Relaxed surfaces of GaAlBi2 (P-4m2)

Miller indices refer to the conventional cell with roughly a = 4.5 Å, c = 6.4 Å. A slab's termination, or an adsorbate's site, needn't be the most stable one. Unless it was free, the lattice is the bulk crystal's, which may come from another functional.

A (001) slab (4 Al, 8 Bi and 4 Ga atoms), relaxed in r2SCAN:
16
Lattice="6.3634 0 0 0 6.3634 0 0 0 27.1814" pbc="T T F"
Bi 2.013 2.013 8.688
Bi 4.35 4.35 8.688
Ga 0 0 9.547
Al 3.182 0 10.314
Al 0 3.182 10.314
Bi 4.852 1.512 11.996
Bi 1.512 4.852 11.996
Ga 3.182 3.182 13.447
Ga 0 0 13.734
Bi 1.67 1.67 15.185
Bi 4.694 4.694 15.185
Al 3.182 0 16.868
Al 0 3.182 16.868
Ga 3.182 3.182 17.634
Bi 5.195 1.168 18.494
Bi 1.168 5.195 18.494

A (001) slab (2 Al, 4 Bi and 2 Ga atoms), relaxed in r2SCAN with the first 4 atoms held:
8
Lattice="4.4996 0 0 0 4.4996 0 0 0 25.5943" pbc="T T F"
Bi 2.25 0 10.416
Ga 0 0 12.004
Bi 0 2.25 13.591
Al 2.25 2.25 15.184
Bi 0 2.25 7.209
Al 2.25 2.25 8.792
Bi 2.25 0 16.772
Ga 0 0 18.505

A (100) slab (3 Al, 6 Bi and 3 Ga atoms), relaxed in r2SCAN with the first 4 atoms held:
12
Lattice="4.4996 0 0 0 6.3607 0 0 0 25.7091" pbc="T T F"
Ga 0 0 11.73
Bi 2.25 1.587 11.73
Al 2.25 3.18 13.979
Bi 0 4.774 13.979
Bi 2.25 1.765 6.964
Ga 0 0.453 7.799
Al 2.25 3.099 9.397
Bi 0 4.71 9.521
Bi 2.25 1.533 16.203
Ga 0 6.282 16.306
Al 2.25 3.644 17.925
Bi 0 4.982 18.748

A (112) slab (7 Al, 14 Bi and 7 Ga atoms), relaxed in r2SCAN:
28
Lattice="6.3634 0 0 0 8.9973 0 0 0 27.9603" pbc="T T F"
Bi 4.665 6.737 6.944
Bi 4.632 2.252 6.961
Al 5.963 0 7.795
Ga 5.984 4.487 7.78
Ga 3.317 2.247 9.396
Al 3.328 6.753 9.369
Bi 1.712 0 9.511
Bi 1.717 4.5 9.516
Bi 4.848 2.243 11.707
Al 0.082 4.499 11.747
Bi 4.836 6.746 11.706
Ga 0.08 8.989 11.745
Al 3.274 2.244 13.98
Bi 1.68 4.496 13.983
Ga 3.271 6.743 13.98
Bi 1.68 8.99 13.977
Ga 0.08 4.498 16.215
Al 0.082 8.988 16.213
Bi 4.848 2.246 16.253
Bi 4.836 6.74 16.254
Bi 1.712 4.489 18.449
Bi 1.717 8.986 18.444
Ga 3.317 2.242 18.565
Al 3.328 6.733 18.592
Ga 5.984 0.002 20.181
Al 5.963 4.489 20.165
Bi 4.632 2.237 20.999
Bi 4.665 6.749 21.017

A (210) slab (14 Al, 28 Bi and 14 Ga atoms), relaxed in r2SCAN:
56
Lattice="10.0615 0 0 0 12.7214 0 0 0 28.5461" pbc="T T F"
Bi 9.678 8.475 7.237
Bi 1.639 10.699 7.947
Bi 1.819 4.616 7.983
Ga 4.301 5.546 8.379
Al 7.564 9.16 8.788
Bi 4.853 1.362 8.907
Al 6.014 3.794 9.018
Ga 0.266 6.554 9.149
Bi 5.056 8.065 9.198
Ga 0.229 12.195 9.688
Al 3.042 3.173 10.05
Bi 8.178 4.959 10.19
Al 2.911 9.617 10.198
Bi 7.864 11.276 10.452
Ga 5.779 0.291 11.231
Bi 1.019 1.616 11.217
Ga 6.108 6.483 11.27
Bi 1.073 7.937 11.37
Al 9.009 3.213 12.169
Bi 4.069 4.78 12.168
Bi 3.974 11.188 12.224
Al 9.075 9.549 12.293
Ga 1.959 0.014 13.269
Bi 7.023 1.633 13.261
Ga 2.076 6.311 13.314
Bi 7.043 8.013 13.345
Bi 0.006 4.753 14.219
Al 5.055 3.272 14.267
Al 5.006 9.633 14.28
Bi 10.056 11.114 14.327
Bi 3.019 1.652 15.201
Ga 7.986 12.672 15.232
Ga 8.102 6.374 15.277
Bi 3.039 7.994 15.285
Al 0.987 3.188 16.253
Bi 6.088 4.827 16.322
Al 1.053 9.574 16.377
Bi 5.993 11.141 16.378
Bi 8.988 1.576 17.176
Ga 3.954 0.122 17.276
Ga 4.282 6.652 17.315
Bi 9.042 7.977 17.329
Bi 2.198 4.915 18.094
Al 7.15 3.257 18.348
Bi 1.883 11.319 18.356
Al 7.019 9.534 18.496
Ga 9.833 5.835 18.858
Bi 5.005 1.704 19.348
Ga 9.796 0.194 19.397
Al 4.047 10.155 19.528
Bi 5.208 7.722 19.639
Al 2.497 2.799 19.758
Ga 5.761 11.907 20.167
Bi 8.422 4.338 20.599
Bi 8.242 10.977 20.563
Bi 0.383 2.115 21.309
